Relaxed structures: Ge0.875Sn0.125/Si0.25Ge0.625Sn0.125 on Ge0.875Sn0.125(001)

Each layer is strained to the substrate's lattice, and an alloy is one quasirandom cell.

Bulk Si0.25Ge0.625Sn0.125, strained in its (001) plane (20 Ge, 8 Si and 4 Sn atoms), relaxed in r2SCAN+rVV10:
32
Lattice="8.1473 0 0 0 8.1473 0 0 0 11.3143" pbc="T T T"
Ge 3.977 0.035 0.646
Ge 0.121 0.102 0.745
Ge 4.057 4.028 0.719
Ge 0.014 3.976 0.821
Si 2.069 8.138 2.146
Sn 6.097 0.034 2.153
Ge 6.087 4.03 2.169
Ge 2.06 4.086 2.165
Ge 2.066 2.026 3.521
Si 2.051 6.122 3.497
Ge 6.1 6.028 3.621
Ge 6.088 2.115 3.652
Ge 0.021 2.06 4.931
Ge 0.071 6.092 4.934
Ge 4.054 2.062 4.979
Ge 4.001 6.091 4.976
Ge 0.1 0.023 6.304
Si 3.969 0.035 6.275
Si 4.05 4.046 6.345
Ge 0.01 4.058 6.37
Si 2.081 0.145 7.675
Ge 2.078 3.94 7.692
Ge 6.053 4.076 7.766
Sn 6.065 8.136 7.762
Sn 2.122 6.13 9.047
Si 2.081 2.033 9.152
Si 6.001 6.016 9.196
Ge 6.08 2.114 9.287
Ge 0.075 2.065 10.586
Si 4.014 2.054 10.588
Ge 4.128 6.08 10.658
Sn 8.076 6.087 10.65

A superlattice of the two layers (76 Ge, 10 Si and 10 Sn atoms), relaxed in r2SCAN:
96
Lattice="8.1473 0 0 0 8.1473 0 0 0 34.283" pbc="T T T"
Ge 0.033 4.115 0.711
Ge 0.006 8.097 0.707
Ge 4.052 4.093 0.764
Ge 4.08 8.12 0.76
Ge 2.021 4.109 2.135
Ge 6.137 4.098 2.128
Ge 2.022 8.104 2.137
Ge 6.137 8.112 2.148
Ge 1.951 2.049 3.446
Ge 6.206 2.036 3.507
Ge 2.045 6.088 3.587
Ge 6.113 6.1 3.604
Sn 4.04 2.047 4.968
Ge 0.045 2.052 4.962
Ge 0.022 6.091 4.985
Ge 4.061 6.084 5.031
Ge 0.099 8.141 6.338
Ge 0.025 4.078 6.421
Ge 4.06 4.13 6.533
Ge 3.959 8.071 6.451
Sn 6.137 0.056 7.836
Ge 6.149 4.039 7.849
Ge 2.008 4.102 7.925
Ge 1.994 8.114 7.914
Ge 1.955 2.036 9.287
Ge 6.206 2.133 9.355
Ge 2.014 6.107 9.405
Sn 6.113 6.039 9.485
Ge 0.022 2.059 10.82
Sn 4.065 2.055 10.829
Ge 0.1 6.1 10.922
Ge 3.961 6.097 10.941
Ge 0.023 0.009 12.262
Ge 0.034 4.074 12.289
Ge 4.044 4.136 12.397
Ge 4.053 8.089 12.369
Ge 2.003 0.001 13.745
Ge 2.003 4.076 13.745
Ge 6.147 4.102 13.728
Ge 6.146 8.122 13.703
Ge 6.2 2.025 15.094
Ge 1.956 2.054 15.107
Ge 2.009 6.095 15.147
Ge 6.137 6.126 15.177
Ge 0.017 2.049 16.586
Sn 4.069 2.044 16.6
Ge 0.021 6.11 16.588
Ge 4.051 6.101 16.552
Ge 8.141 4.095 18.016
Ge 3.942 8.035 18.041
Ge 0.117 8.14 17.975
Ge 4.083 4.183 18.084
Ge 2.022 4.129 19.44
Sn 6.119 8.11 19.447
Ge 6.125 4.128 19.476
Si 2.016 8.099 19.473
Ge 2.036 2.038 20.786
Si 2.013 6.116 20.844
Ge 6.101 2.122 20.871
Ge 6.126 6.043 21.01
Ge 0.004 2.067 22.221
Ge 4.058 2.069 22.228
Ge 0.076 6.094 22.313
Ge 3.99 6.093 22.299
Ge 0.099 0.045 23.634
Si 3.967 0.052 23.571
Si 4.05 4.035 23.644
Ge 0.004 4.043 23.703
Si 2.089 0.158 24.991
Ge 2.084 3.928 25.008
Ge 6.043 4.066 25.089
Sn 6.056 8.141 25.084
Sn 2.123 6.131 26.361
Si 2.089 2.032 26.477
Si 5.995 6.012 26.521
Ge 6.075 2.114 26.62
Ge 0.083 2.062 27.909
Si 4.009 2.052 27.917
Ge 4.123 6.075 27.993
Sn 8.076 6.081 27.981
Ge 3.979 0.04 29.29
Ge 0.122 0.106 29.389
Ge 4.05 4.013 29.374
Ge 0.027 3.962 29.473
Sn 6.097 0.058 30.802
Ge 6.09 3.999 30.808
Si 2.073 8.137 30.79
Ge 2.065 4.071 30.85
Ge 2.068 1.992 32.214
Ge 6.101 6.018 32.204
Si 2.058 6.141 32.151
Ge 6.092 2.116 32.355
Ge 0.04 6.099 33.53
Ge 4.045 6.099 33.589
Ge 0.034 2.039 33.652
Ge 4.05 2.04 33.695
